Relaxed structures: amorphous SiO2/HfO2 with an oxide layer of 75% Be and 25% Al

Each slab has the added oxide between SiO2 below and HfO2 above. Learned potentials melted, quenched and relaxed it. DFT then relaxed only its middle, for up to 12 steps.

A slab (Al2Be6Hf24O105Si24), relaxed in r2SCAN:
161
Lattice="10.5 0 0 0 10.5 0 0 0 28" pbc="T T F"
O 2.996 5.014 5.139
O 5.366 3.873 5.54
O 5.246 6.572 5.479
Si 4.455 5.193 5.842
O 0.257 4.085 6.103
O 7.318 8.254 6.074
Si 1.819 4.564 6.206
O 7.016 1.911 6.278
O 10.146 8.079 6.428
Si 5.887 7.631 6.564
O 3.101 0.407 6.66
O 2.465 3.141 6.728
Si 5.922 2.995 6.8
O 4.772 8.794 6.817
O 1.563 6.036 6.87
Si 8.675 8.676 6.912
O 8.685 10.321 6.961
O 2.119 8.527 7.246
Si 8.118 1.306 7.312
Si 0.922 7.451 7.309
Si 3.167 1.871 7.408
O 9.255 2.443 7.423
Si 3.418 9.474 7.393
O 4.248 5.209 7.5
O 4.739 2.2 7.556
Si 10.026 3.853 7.557
O 6.521 4.073 7.891
O 6.17 6.789 7.938
O 9.201 5.213 7.957
O 8.483 7.932 8.338
Si 5.619 5.339 8.41
O 7.323 1.287 8.727
O 0.644 3.569 8.711
O 0.328 7.123 8.802
O 2.486 1.594 8.863
Si 9.276 6.598 8.856
O 3.622 9.763 8.996
Si 1.675 2.786 9.728
O 5.575 5.338 9.979
Si 7.84 1.612 10.25
O 2.78 3.889 10.287
O 1.339 10.062 10.338
O 8.458 3.162 10.382
O 8.735 6.105 10.38
Si 2.984 10.176 10.399
O 9.102 0.588 10.498
O 3.835 1.031 10.772
O 9.734 8.544 10.881
O 0.948 2.173 11.002
Si 10.307 10.018 10.987
O 6.489 1.521 11.208
Si 8.497 4.562 11.212
Be 8.967 7.468 11.537
Si 5.802 5.649 11.555
O 3.571 9.186 11.571
Si 4.954 1.578 11.782
Si 3.313 4.138 11.808
O 6.439 7.061 11.892
O 7.062 4.639 11.951
O 9.822 4.759 12.127
O 4.256 5.451 12.068
O 4.411 3.015 12.242
Be 0.36 1.593 12.266
O 0.064 0.063 12.511
O 1.971 4.117 12.762
O 6.086 9.205 12.789
Si 4.51 9.496 12.859
O 8.592 7.619 13.03
O 4.631 0.654 13.132
Si 0.337 4.04 13.186
O 10.185 2.531 13.285
Si 6.926 7.893 13.351
Be 0.728 10.164 13.943
O 3.805 8.818 14.118
O 1.975 0.423 14.188
O 7.822 1.014 14.252
Be 9.151 8.586 14.265
Be 9.019 1.925 14.435
O 6.121 6.987 14.444
O 0.478 4.763 14.605
O 7.715 8.929 14.682
O 3.311 5.838 14.809
O 10.372 9.277 14.886
Hf 3.535 1.242 15.038
Al 2.198 4.607 15.134
Hf 4.375 7.344 15.245
Si 7.365 10.416 15.342
O 4.926 2.6 15.417
O 2.221 2.833 15.402
O 9.491 2.333 15.761
O 5.8 10.317 15.807
O 8.389 0.024 16.67
Hf 0.525 2.888 16.699
O 1.762 4.86 16.859
O 3.695 0.783 17.015
O 1.373 7.901 16.95
O 4.136 8.256 17.002
O 9.308 7.727 17.089
Hf 10.491 9.496 17.1
O 0.827 0.878 17.152
O 9.739 4.52 17.211
Hf 5.26 2.55 17.333
O 4.648 4.538 17.49
Hf 0.266 6.255 17.532
Al 5.164 9.847 17.55
O 7.159 3.001 17.678
O 6.482 8.793 18.083
O 6.082 0.829 18.237
Be 5.365 5.678 18.271
O 6.883 5.924 18.363
Hf 8.025 0.974 18.478
O 1.593 2.846 18.548
Hf 2.41 0.91 18.634
Hf 8.301 4.358 18.56
Hf 2.874 4.481 18.609
Hf 7.947 7.775 18.593
Hf 2.769 8.024 18.56
O 1.437 9.595 18.749
O 9.178 9.707 18.947
O 1.647 6.225 18.961
O 4.022 2.62 19.05
O 9.24 2.561 19.072
O 9.394 6.156 19.115
O 4.185 6.287 19.088
O 3.993 9.741 19.056
O 2.861 0.935 20.718
O 8.112 0.935 20.707
O 2.863 4.413 20.716
O 8.113 4.412 20.708
O 2.875 7.923 20.713
O 8.126 7.923 20.703
O 0.142 0.925 20.914
O 5.39 0.925 20.913
O 0.143 4.418 20.914
O 5.391 4.418 20.912
O 0.153 7.922 20.904
O 5.401 7.923 20.901
Hf 4.274 2.672 21.204
Hf 9.526 2.671 21.197
Hf 4.287 6.171 21.195
Hf 9.539 6.17 21.19
Hf 4.286 9.673 21.197
Hf 9.539 9.672 21.189
Hf 1.616 0.923 22.304
Hf 6.869 0.924 22.296
Hf 1.618 4.418 22.303
Hf 6.869 4.418 22.297
Hf 1.624 7.92 22.297
Hf 6.876 7.921 22.289
O 0.469 2.671 22.727
O 2.912 2.674 22.685
O 5.721 2.673 22.725
O 8.163 2.673 22.676
O 0.479 6.175 22.721
O 2.92 6.171 22.668
O 5.731 6.176 22.717
O 8.171 6.17 22.659
O 0.478 9.668 22.72
O 2.92 9.674 22.669
O 5.732 9.669 22.719
O 8.171 9.675 22.658

A slab (Al2Be6Hf24O105Si24), relaxed in r2SCAN:
161
Lattice="10.5 0 0 0 10.5 0 0 0 28" pbc="T T F"
O 10.183 8.895 5.219
O 0.717 1.18 5.442
O 9.416 6.224 5.49
O 10.373 3.712 5.568
O 7.665 4.291 5.84
O 4.187 0.811 5.937
Si 0.645 10.102 5.914
O 5.076 3.48 5.982
Si 9.2 7.764 5.985
O 7.568 8.087 6.039
O 2.51 2.918 6.119
Si 9.216 4.729 6.144
O 2.205 9.547 6.07
Si 0.905 2.618 6.245
O 4.89 8.663 6.392
Si 3.995 2.358 6.511
O 5.842 6.102 6.549
Si 6.223 4.49 6.588
Si 3.746 9.859 6.611
Si 6.169 7.696 6.848
O 10.27 10.38 7.248
O 9.73 7.758 7.52
O 9.373 4.705 7.774
O 0.59 2.769 7.865
O 4.166 2.169 8.131
O 6.368 3.982 8.116
O 3.679 10.112 8.231
Si 9.988 9.17 8.261
O 6.127 0.39 8.413
O 6.428 7.874 8.471
Si 10.389 3.931 8.787
Si 4.596 0.791 8.894
O 4.58 5.863 8.878
O 0.977 9.071 8.882
O 8.571 9.499 8.938
Si 7.449 0.108 9.428
Si 5.52 4.578 9.391
O 1.01 4.991 9.361
Si 5.571 6.999 9.518
O 8.323 1.432 9.701
O 9.767 3.373 10.157
O 4.823 3.525 10.312
O 2.109 7.192 10.256
O 6.386 5.752 10.362
O 4.937 8.164 10.4
Si 1.358 8.631 10.393
O 4.519 0.79 10.478
Be 3.354 3.363 10.727
Si 1.59 5.713 10.678
Si 9.412 1.925 10.82
O 2.413 2.216 10.75
O 0.197 0.933 10.914
O 2.23 9.867 10.94
O 6.829 10.312 10.945
O 2.794 4.784 11.344
O 0.007 8.348 11.301
Si 1.77 0.899 11.371
Si 5.52 0.449 11.681
O 8.658 6.377 11.765
O 0.64 5.928 11.984
Si 4.903 8.17 12
Si 10.018 7.093 12.217
O 8.857 2.04 12.298
O 3.743 7.149 12.38
Hf 7.061 5.718 12.647
O 6.295 7.638 12.59
O 4.836 9.714 12.569
O 5.551 1.661 12.719
Al 3.565 5.455 12.813
O 2.157 0.885 12.961
O 5.139 4.695 12.964
Be 8.258 2.499 13.548
O 7.543 3.928 13.536
O 2.262 8.759 13.725
O 9.757 7.525 13.767
Be 3.246 7.61 13.928
Hf 5.803 3.068 14.082
O 2.692 5.992 14.223
Si 2.268 10.282 14.158
Be 6.193 7.827 14.289
Be 4.935 9.527 14.404
O 7.079 6.499 14.524
O 4.637 8.005 14.584
O 7.478 1.745 14.734
O 6.535 9.422 14.837
O 3.794 0.009 14.979
O 1.059 0.11 15.142
Si 9.815 7.838 15.345
O 4.702 3.792 15.544
Al 1.77 6.085 15.672
O 9.333 9.341 15.784
O 0.785 7.508 15.87
Hf 7.63 0.152 15.963
Be 7.403 6.461 15.999
O 0.798 4.807 16.308
O 8.855 6.914 16.395
O 9.336 1.128 16.943
O 3.009 6.27 16.93
O 6.132 6.493 16.901
O 5.893 0.806 16.965
O 2.362 1.261 17.015
Hf 0.553 10.39 17.021
Hf 3.912 10.457 17.078
Hf 4.796 4.932 17.155
O 2.335 9.208 17.218
O 6.408 3.844 17.698
O 9.176 4.181 17.796
Si 0.166 4.819 17.774
O 7.581 8.887 18.028
O 4.453 8.813 18.243
O 3.981 3.553 18.391
Hf 2.713 7.61 18.362
Hf 9.197 7.674 18.418
O 0.135 8.957 18.404
Hf 5.857 2.216 18.51
Hf 9.432 2.34 18.529
Hf 2.41 2.393 18.607
Hf 6.094 7.648 18.554
O 0.867 3.645 18.677
O 0.425 6.212 18.667
O 4.097 1.016 18.966
O 0.616 1.109 18.952
O 7.664 1.463 19.04
O 4.314 6.352 19.014
O 7.684 6.448 19.108
O 2.408 2.276 20.645
O 5.907 2.273 20.646
O 9.414 2.278 20.647
O 2.406 7.525 20.644
O 5.911 7.522 20.642
O 9.418 7.527 20.645
O 2.404 4.998 20.842
O 5.907 4.995 20.838
O 9.408 4.998 20.838
O 2.409 10.248 20.845
O 5.908 10.245 20.839
O 9.41 10.248 20.844
Hf 0.659 0.863 21.131
Hf 4.157 0.862 21.13
Hf 7.657 0.86 21.131
Hf 0.657 6.115 21.128
Hf 4.155 6.11 21.124
Hf 7.656 6.11 21.126
Hf 2.404 3.525 22.231
Hf 5.904 3.524 22.23
Hf 9.407 3.527 22.231
Hf 2.408 8.774 22.23
Hf 5.908 8.772 22.228
Hf 9.411 8.776 22.232
O 0.657 2.233 22.604
O 4.156 2.228 22.603
O 7.653 2.229 22.602
O 0.658 7.481 22.604
O 4.159 7.477 22.597
O 7.658 7.479 22.597
O 0.653 4.675 22.657
O 4.156 4.67 22.652
O 7.656 4.671 22.653
O 0.66 9.924 22.661
O 4.16 9.918 22.655
O 7.656 9.92 22.656

A slab (Al2Be6Hf24O105Si24), relaxed in r2SCAN:
161
Lattice="10.5 0 0 0 10.5 0 0 0 28" pbc="T T F"
O 1.71 0.561 5.219
O 2.025 3.406 5.346
O 2.77 6.049 5.608
O 9.518 6.581 5.598
O 8.828 3.955 5.657
O 4.935 7.755 5.721
O 2.35 8.626 5.726
O 10.242 9.147 5.692
Si 1.447 2 5.939
O 10.325 1.927 6.062
Si 1.227 9.735 6.062
O 7.623 1.511 6.167
Si 3.375 7.465 6.177
Si 2.111 4.739 6.322
O 7.717 8.217 6.273
Si 8.882 2.516 6.434
Si 9.522 5.212 6.441
Si 9.323 7.994 6.381
Si 6.15 8.318 6.693
O 0.576 4.932 6.821
O 5.924 9.937 6.785
Si 6.875 0.625 7.333
O 2.175 1.933 7.397
O 3.033 4.495 7.618
O 1.116 10.161 7.651
O 8.635 5.38 7.808
O 3.365 7.484 7.802
O 9.944 7.774 7.887
O 8.842 2.826 8.032
O 5.944 7.46 8.073
O 8.086 10.448 8.178
O 5.98 1.523 8.325
Si 1.67 0.915 8.549
Si 8.258 4.146 8.784
Si 4.543 7.228 8.892
O 6.67 3.954 9.007
O 0.191 1.268 9.2
Si 3.44 4.481 9.189
Si 9.279 0.376 9.303
Si 5.789 2.688 9.441
O 2.807 0.35 9.549
O 4.25 3.118 9.467
O 4.403 5.764 9.522
Si 9.892 7.906 9.498
O 4.293 8.465 9.89
O 9.707 9.461 9.907
O 8.637 7.102 10.109
O 2.22 4.481 10.243
O 0.748 7.473 10.248
O 8.796 4.249 10.287
O 8.436 1.129 10.423
Si 3.506 9.734 10.536
Be 7.664 7.922 10.771
O 6.288 2.405 10.961
O 4.671 0.041 11.329
O 6.753 8.875 11.262
O 2.402 9.102 11.517
Si 7.582 1.698 11.627
Si 1.381 7.846 11.727
Si 9.157 4.181 11.84
Si 1.797 4.882 11.765
O 0.208 4.538 11.873
O 2.151 6.44 12.055
Si 5.932 9.908 12.147
O 8.631 2.693 12.417
O 6.964 0.592 12.626
O 8.421 5.151 12.924
O 0.402 8.231 12.921
O 2.4 4.035 12.982
O 5.318 9.108 13.39
Al 1.526 3.946 14.473
Si 9.025 5.254 14.459
O 9.966 10.443 14.463
O 10.178 4.027 14.576
O 9.462 6.752 14.745
Si 4.611 9.217 14.81
O 4.64 2.271 14.886
Hf 10.393 8.481 14.896
O 3.184 10.146 14.924
Hf 9.876 1.739 15.022
O 1.555 2.225 15
Al 3.166 1.417 15.331
Hf 6.109 3.454 15.331
O 3.955 7.821 15.297
O 7.906 2.21 15.511
O 7.869 4.893 15.547
O 4.993 5.024 15.639
O 1.953 5.161 15.647
O 1.61 7.913 15.64
Be 2.691 6.713 15.705
O 5.558 9.942 15.876
Be 2.784 8.868 15.996
O 9.875 1.308 16.926
O 10.009 8.876 16.973
O 3.34 1.313 17.082
O 6.365 3.519 17.342
O 3.042 6.477 17.324
O 10.058 5.89 17.363
Hf 4.769 5.314 17.546
O 3.282 9.137 17.526
Hf 7.933 2.008 17.607
Hf 1.431 4.997 17.679
Hf 8.139 5.231 17.669
Hf 4.907 10.38 17.729
O 6.483 6.349 17.856
O 6.886 0.426 17.999
O 3.325 4.03 18.179
Hf 10.262 10.395 18.44
O 0.86 3.351 18.634
O 8.759 3.607 18.584
Hf 9.967 7.535 18.745
O 5.861 8.845 18.718
Hf 2.829 2.178 18.84
Be 7.233 9.591 18.781
Hf 2.813 7.796 18.924
Be 6.006 7.36 19.118
O 1.047 8.827 19.07
O 8.674 9.138 19.075
O 8.966 1.262 19.233
O 1.315 0.932 19.309
O 4.504 1.087 19.328
O 1.327 6.321 19.252
O 8.471 6.32 19.345
O 4.605 6.577 19.346
Be 9.969 2.813 19.384
O 3.046 2.369 20.976
O 6.546 2.376 20.981
O 10.039 2.373 20.97
O 3.054 7.617 20.971
O 6.561 7.624 20.975
O 10.044 7.619 20.966
O 3.051 5.09 21.172
O 6.55 5.097 21.178
O 10.049 5.091 21.167
O 3.053 10.342 21.163
O 6.551 10.346 21.17
O 10.047 10.345 21.16
Hf 1.298 0.957 21.449
Hf 4.801 0.961 21.461
Hf 8.299 0.965 21.455
Hf 1.3 6.204 21.453
Hf 4.801 6.208 21.46
Hf 8.303 6.212 21.457
Hf 10.051 8.873 22.549
Hf 3.046 3.619 22.563
Hf 6.548 3.626 22.567
Hf 10.046 3.62 22.559
Hf 3.052 8.871 22.554
Hf 6.556 8.874 22.559
O 1.291 2.324 22.924
O 4.793 2.326 22.937
O 8.299 2.331 22.933
O 1.3 7.576 22.919
O 4.806 7.577 22.93
O 8.31 7.58 22.932
O 1.298 4.767 22.987
O 4.795 4.77 22.991
O 8.3 4.774 22.988
O 1.302 10.018 22.974
O 4.801 10.018 22.983
O 8.303 10.024 22.981

A slab (Al2Be6Hf24O105Si24), relaxed in r2SCAN:
161
Lattice="10.5 0 0 0 10.5 0 0 0 28" pbc="T T F"
O 8.546 9.016 5.194
O 9.991 1.163 5.391
O 8.214 6.169 5.424
O 1.482 3.083 5.82
O 9.409 3.753 5.837
Si 9.007 10.452 5.946
O 6.736 4.058 6.02
Si 7.879 7.685 5.958
O 2.165 5.665 6.103
O 6.249 7.796 6.113
O 7.59 0.715 6.163
Si 10.462 2.546 6.18
Si 8.198 4.75 6.267
O 4.088 3.887 6.44
O 3.49 7.952 6.407
Si 2.477 4.132 6.588
O 5.176 10.099 6.629
Si 4.969 8.501 6.851
Si 2.273 7.023 7.001
Si 5.566 3.624 7.069
O 0.841 7.789 7.05
Si 6.334 0.602 7.181
O 9.816 9.944 7.271
O 5.664 2.043 7.381
O 8.616 7.689 7.396
O 10.492 2.224 7.763
Si 10.016 8.405 7.772
O 8.33 4.993 7.884
O 2.137 4.033 8.173
O 4.992 8.235 8.44
O 6.987 0.029 8.546
O 5.89 4.426 8.467
O 2.608 6.528 8.526
Si 7.31 4.896 9.148
Si 0.161 1.592 9.239
O 1.29 0.357 9.318
Si 2.242 5.187 9.321
O 10.241 8.188 9.353
O 4.061 0.083 9.604
O 9.076 1.39 9.608
O 6.909 6.372 9.668
Si 4.598 9.008 9.793
Si 7.86 0.353 9.899
O 0.797 5.173 10.102
Si 2.545 10.358 10.262
O 0.763 2.595 10.352
O 7.696 3.951 10.392
O 3.047 8.659 10.421
O 3.364 5.035 10.479
O 5.908 8.665 10.674
O 8.689 9.727 10.672
O 6.68 0.779 10.923
Si 9.639 8.424 10.852
Si 6.82 7.319 10.976
Si 0.609 3.964 11.197
O 8.463 7.396 11.328
O 2.249 0.079 11.809
Si 8.133 3.785 11.939
O 0.334 8.492 11.921
O 9.718 3.928 11.975
Si 3.054 5.16 12.089
O 1.751 4.178 12.313
O 6.211 6.738 12.303
Si 6.444 1.293 12.414
O 4.953 1.911 12.506
O 2.706 6.66 12.543
O 7.667 2.352 12.565
Hf 2.344 8.619 12.582
O 4.277 4.481 12.898
O 7.53 4.748 13.068
Be 7.38 6.293 13.13
O 4.249 9.053 13.186
Si 4.509 3.053 13.61
O 6.605 0.149 13.68
O 8.065 7.175 14.205
Si 5.227 9.647 14.299
Be 0.193 10.282 14.322
O 3.097 2.704 14.368
Be 9.362 7.944 14.414
O 1.565 9.469 14.429
O 9.326 9.578 14.482
O 5.699 3.027 14.666
O 0.49 1.208 14.82
Hf 7.506 3.783 15.033
O 9.276 4.668 14.983
O 4.386 0.235 15.13
Al 8.014 0.194 15.062
O 8.483 1.909 15.051
O 0.062 7.23 15.128
O 6.049 8.661 15.249
Hf 2.524 0.817 15.287
Be 9.961 2.177 15.484
Al 6.934 7.2 15.549
Be 2.567 3.457 15.636
O 6.271 5.54 15.645
O 1.844 4.65 16.24
Hf 10.471 5.347 16.25
Hf 1.048 8.403 16.481
O 2.441 2.317 16.672
O 10.259 3.089 16.729
O 2.618 7.349 16.803
O 7.954 10.445 16.781
O 2.111 10.209 16.932
O 7.604 3.739 17.089
O 7.803 6.954 17.093
O 0.053 6.986 17.638
Hf 6.262 5.286 17.683
Hf 1.362 3.239 18.096
O 10.407 9.497 18.085
O 5.137 6.876 18.19
O 5.002 3.996 18.34
Hf 8.695 0.015 18.547
O 10.392 4.672 18.485
Hf 8.858 3.306 18.573
Hf 3.296 6.945 18.607
O 10.416 1.615 18.706
Hf 8.907 7.027 18.724
Hf 1.507 0.053 18.784
O 2.675 4.944 19.122
O 7.792 1.715 19.224
O 2.414 1.833 19.238
O 7.81 5.25 19.185
O 2.387 8.721 19.237
O 7.975 8.736 19.237
Be 3.978 3.968 19.38
O 3.797 3.471 20.864
O 9.047 3.472 20.871
O 3.799 6.969 20.863
O 9.05 6.968 20.87
O 3.798 10.467 20.862
O 9.05 10.469 20.871
O 1.269 3.473 21.059
O 6.521 3.475 21.062
O 1.271 6.973 21.061
O 6.523 6.975 21.064
O 1.27 10.474 21.062
O 6.522 10.476 21.062
Hf 2.385 1.725 21.347
Hf 2.385 5.223 21.347
Hf 2.386 8.723 21.348
Hf 7.636 1.725 21.354
Hf 7.637 5.224 21.356
Hf 7.638 8.725 21.355
Hf 5.05 3.473 22.448
Hf 5.05 6.973 22.449
Hf 5.049 10.473 22.448
Hf 10.302 3.473 22.453
Hf 10.302 6.973 22.453
Hf 10.302 10.473 22.454
O 3.755 1.722 22.818
O 9.006 1.725 22.827
O 3.757 5.225 22.819
O 9.007 5.225 22.829
O 3.756 8.721 22.82
O 9.008 8.721 22.828
O 0.948 1.724 22.875
O 6.196 1.724 22.875
O 0.95 5.223 22.874
O 6.197 5.223 22.876
O 0.949 8.725 22.874
O 6.196 8.726 22.875

A slab (Al2Be6Hf24O105Si24), relaxed in r2SCAN:
161
Lattice="10.5 0 0 0 10.5 0 0 0 28" pbc="T T F"
O 1.194 2.421 5.247
O 9.444 0.815 5.607
O 1.853 4.984 5.63
O 3.773 2.955 5.673
O 1.628 7.661 5.725
O 5.391 8.342 5.881
O 7.312 9.922 5.906
O 5.031 0.62 6.021
Si 2.246 3.444 5.965
O 3.962 6.274 5.951
O 1.341 10.381 6.026
Si 0.433 1.247 6.069
O 9.752 8.802 6.196
Si 2.404 6.354 6.32
O 6.418 5.698 6.452
Si 0.856 8.887 6.464
Si 5.823 9.786 6.495
Si 8.786 10.09 6.459
Si 4.861 2.137 6.58
O 6.269 3.005 6.592
Si 5.295 6.881 6.595
Si 6.443 4.4 7.444
O 0.125 1.775 7.573
O 2.088 3.343 7.564
O 2.34 6.485 7.949
O 4.353 1.982 8.131
O 1.108 8.76 8.061
O 5.719 9.681 8.124
O 8.699 10.322 8.074
O 5.27 7.155 8.197
O 5.158 4.375 8.44
O 7.704 4.504 8.475
Si 0.986 2.712 8.553
Si 1.553 7.498 8.963
Si 5.941 8.342 9.052
O 0.121 3.906 9.2
Si 4.791 3.009 9.251
O 7.567 8.307 9.29
Si 8.423 9.691 9.523
O 1.436 1.709 9.716
O 0.427 6.607 9.668
O 6.008 2.258 9.915
O 2.579 8.161 10.034
Si 7.819 4.387 10.171
O 3.588 2.943 10.325
Si 0.155 5.129 10.267
O 9.791 9.417 10.335
O 7.629 0.268 10.431
O 5.348 8.581 10.517
O 9.099 5.246 10.736
Si 2.613 1.73 10.782
O 8.174 2.902 10.802
O 6.424 4.941 10.835
O 3.061 0.215 11.007
Si 7.089 1.69 10.95
O 1.35 4.811 11.337
Si 2.644 9.143 11.319
Si 10.233 9.682 11.879
O 3.975 4.797 12.081
Si 5.287 8.387 12.14
O 1.223 9.057 12.051
O 2.147 2.459 12.214
Si 5.575 5.25 12.232
O 10.407 0.729 12.279
Si 2.488 4.194 12.338
O 6.36 1.466 12.37
O 3.713 8.663 12.41
O 5.642 6.861 12.457
O 9.264 8.864 12.868
O 6.207 9.419 12.975
Al 0.98 1.484 13.381
O 6.285 4.559 13.448
Si 6.345 0.422 13.647
O 2.054 4.288 13.859
O 0.66 6.547 13.968
Hf 9.513 7.408 14.156
O 7.715 0.732 14.438
O 2.123 0.736 14.482
Be 7.276 4.792 14.54
O 0.136 2.344 14.644
O 5.079 0.63 14.663
O 8.101 6.171 14.763
Al 1.615 5.537 14.971
O 4.066 8.253 15.042
O 3.912 3.099 15.204
O 7.782 3.587 15.382
Hf 3.308 9.974 15.53
Hf 8.924 1.853 15.552
Be 4.817 1.941 15.664
Hf 2.176 2.646 15.865
O 2.711 6.254 16.121
O 9.682 7.815 16.075
O 1.098 4.437 16.284
O 9.431 0.17 16.524
O 6.246 5.57 16.537
Hf 4.619 7.013 16.483
O 6.428 8.189 16.517
O 3.623 1.136 16.673
Hf 7.924 6.868 16.801
O 1.771 9.325 16.847
O 5.841 2.28 16.913
Hf 7.102 3.811 17.318
O 0.962 1.959 17.479
O 8.864 2.712 17.502
Hf 10.107 9.264 17.54
O 4.272 8.771 17.65
Hf 2.093 5.254 17.921
Be 10.34 2.896 17.986
O 3.063 3.482 17.965
O 8.505 5.389 18.058
O 3.884 6.084 18.214
O 8.329 8.472 18.169
Be 1.576 0.961 18.416
Hf 4.446 1.978 18.432
Hf 6.31 8.961 18.402
Hf 2.562 9.002 18.716
O 1.258 7.305 18.841
O 2.981 0.511 18.945
O 5.735 3.986 18.949
O 0.326 4.157 18.866
O 5.85 0.331 18.957
O 6.002 7.069 19.02
O 0.665 10.326 18.957
Be 9.6 5.115 19.093
Be 5.051 5.573 19.082
O 4.531 2.013 20.613
O 9.781 2.014 20.611
O 4.53 5.516 20.612
O 9.78 5.516 20.61
O 4.53 9.013 20.61
O 9.78 9.016 20.61
O 1.809 2.007 20.808
O 7.059 2.008 20.808
O 1.809 5.506 20.807
O 7.059 5.506 20.809
O 1.809 9.007 20.807
O 7.059 9.007 20.807
Hf 0.695 0.257 21.096
Hf 5.946 0.257 21.095
Hf 0.696 3.757 21.095
Hf 5.946 3.759 21.097
Hf 0.696 7.257 21.093
Hf 5.946 7.257 21.096
Hf 3.282 2.006 22.197
Hf 8.533 2.008 22.197
Hf 3.281 5.506 22.196
Hf 8.532 5.507 22.195
Hf 3.282 9.005 22.195
Hf 8.532 9.007 22.196
O 2.137 0.256 22.621
O 4.577 0.259 22.568
O 7.387 0.257 22.62
O 9.828 0.262 22.569
O 2.136 3.756 22.622
O 4.577 3.761 22.568
O 7.387 3.757 22.624
O 9.828 3.762 22.566
O 2.136 7.256 22.62
O 4.577 7.262 22.569
O 7.387 7.257 22.621
O 9.828 7.262 22.566

A slab (Al2Be6Hf24O105Si24), relaxed in r2SCAN:
161
Lattice="10.5 0 0 0 10.5 0 0 0 28" pbc="T T F"
O 4.05 3.231 5.357
O 6.595 4.036 5.429
O 1.349 4.02 5.609
O 7.47 6.649 5.62
O 6.12 1.372 5.766
O 3.249 5.728 5.84
O 5.039 7.69 5.775
Si 5.555 2.891 5.941
O 9.084 4.483 6.028
O 6.96 9.418 5.976
Si 2.902 4.169 6.089
Si 7.578 5.099 6.194
Si 6.583 7.89 6.256
O 8.576 0.774 6.448
Si 0.034 3.964 6.594
Si 3.808 7.034 6.604
Si 7.029 0.372 6.702
O 2.605 8.134 6.713
O 0.534 10.145 6.946
O 0.008 2.388 6.981
Si 9.966 0.881 7.258
O 5.448 2.96 7.548
Si 1.488 8.949 7.599
O 2.979 3.756 7.681
O 6.995 5.216 7.729
O 0.316 5.029 7.785
O 6.71 7.757 7.88
O 4.504 6.445 7.978
O 0.514 7.755 8.155
O 6.599 0.377 8.327
Si 6.077 6.374 8.447
Si 4.164 3.02 8.505
O 2.411 9.719 8.685
O 9.461 0.794 8.788
Si 0.559 6.25 8.796
O 3.743 1.508 8.913
Si 7.936 0.417 9.298
Si 2.656 0.541 9.604
O 9.693 6.007 9.689
O 1.922 6.244 9.667
O 1.264 1.329 9.815
O 4.921 3.689 9.822
O 6.112 5.975 10.02
O 7.799 4.01 10.128
O 10.403 3.541 10.231
Si 6.234 4.401 10.557
Si 9.267 4.679 10.563
O 7.403 10.308 10.601
O 3.362 0.121 10.965
Si 0.525 2.237 10.976
Si 2.136 6.802 11.213
O 3.247 8.027 11.235
O 9.677 1.433 11.5
O 0.711 7.14 11.842
O 2.874 5.605 12.025
Si 3.66 9.412 11.975
O 1.571 2.494 12.128
O 6.222 3.951 12.133
O 9.274 5.09 12.114
Si 6.931 9.843 12.164
O 5.319 9.559 12.262
O 7.97 8.663 12.401
Be 10.099 6.347 12.587
O 7.579 0.625 12.948
Si 9.203 1.04 13.021
Be 2.773 2.574 13.014
O 6.747 6.646 13.101
O 2.572 9.582 13.188
O 10.239 10.346 13.439
O 3.823 1.622 13.638
Si 2.815 5.431 13.633
Si 7.893 7.608 13.68
Hf 7.297 3.431 13.762
O 9.03 2.381 13.92
O 3.131 3.849 13.895
O 9.438 7.009 13.899
Be 5.802 5.955 13.996
Si 1.184 9.867 14.056
O 1.432 5.913 14.263
O 4.213 6.092 14.274
Be 3.175 0.96 14.827
O 1.639 0.714 14.87
O 6.1 2.327 14.912
Al 4.344 2.919 14.937
O 6.696 4.934 14.86
Be 0.399 6.974 14.858
O 7.31 8.425 14.938
O 1.003 8.525 14.945
Be 4.15 5.937 15.857
O 3.554 1.817 16.101
O 4.576 4.236 16.219
O 0.337 6.661 16.581
O 5.364 6.771 16.56
O 5.549 10.262 16.61
O 2.86 6.415 16.687
O 8.041 10.367 16.688
Hf 6.732 1.422 16.833
O 7.748 3.303 16.768
O 7.889 6.676 16.843
Hf 1.57 1.387 16.923
O 1.881 3.504 16.91
Hf 6.733 8.549 16.857
O 2.799 10.005 16.857
O 0.325 10.222 16.916
Hf 6.593 5.083 17.001
Hf 1.367 8.492 17.086
Al 1.442 5.214 17.267
O 10.372 1.793 18.04
O 5.231 1.818 18.14
Hf 3.764 3.382 18.058
O 10.371 4.872 18.172
Hf 9.304 6.686 18.216
Hf 9.296 10.282 18.234
Hf 4.207 10.377 18.176
Hf 9.103 3.286 18.315
Hf 4.082 6.806 18.335
O 5.167 8.55 18.393
O 5.152 4.975 18.487
O 10.372 8.409 18.465
O 7.89 8.586 18.614
O 2.685 1.497 18.656
O 7.885 1.479 18.685
O 7.862 5.013 18.733
O 2.573 5.081 18.743
O 2.583 8.275 18.722
O 3.776 3.254 20.363
O 9.025 3.255 20.357
O 3.774 6.752 20.356
O 9.023 6.754 20.351
O 3.779 10.258 20.362
O 9.027 10.258 20.355
O 1.242 6.755 20.545
O 6.494 6.754 20.545
O 1.246 3.255 20.556
O 6.495 3.252 20.555
O 1.249 10.257 20.556
O 6.496 10.253 20.552
Hf 2.363 1.507 20.846
Hf 7.611 1.504 20.84
Hf 2.36 5.006 20.84
Hf 7.61 5.004 20.834
Hf 2.36 8.504 20.838
Hf 7.61 8.503 20.832
Hf 5.024 3.253 21.948
Hf 10.271 3.255 21.945
Hf 5.023 6.752 21.94
Hf 10.271 6.754 21.937
Hf 5.024 10.251 21.947
Hf 10.273 10.254 21.943
O 3.725 1.507 22.326
O 8.974 1.507 22.317
O 3.724 5.007 22.317
O 8.973 5.01 22.313
O 3.726 8.503 22.312
O 8.975 8.505 22.307
O 0.916 1.505 22.37
O 6.168 1.501 22.366
O 0.915 5.007 22.364
O 6.168 5.005 22.362
O 0.917 8.502 22.362
O 6.169 8.5 22.362
